Relaxed structures: Fm-3m Al(111) on Fm-3m Pd(111)

1 cell of Al(111) on 1 of Pd(111), with [1-10] along [10-1]; the film is strained by −2.0% and −2.0% in the plane and +1.8% along its normal. The learned potential PET-MAD placed the film on the substrate, for up to three pairs of terminations. DFT then relaxed up to 6 Å on each side of the interface, with the rest of the substrate held and the rest of the film rigid, and the same atoms of each slab alone.

The strained slab of Fm-3m Al(111) alone (Al6), relaxed in r2SCAN+rVV10:
6
Lattice="2.7557 0 0 -1.3779 2.3866 0 0 0 25.6" pbc="T T F"
Al 0 1.609 6.947
Al 1.379 0.811 9.297
Al -0.002 0.017 11.631
Al -0.002 1.608 13.969
Al 1.377 0.808 16.299
Al -0.003 0.008 18.653
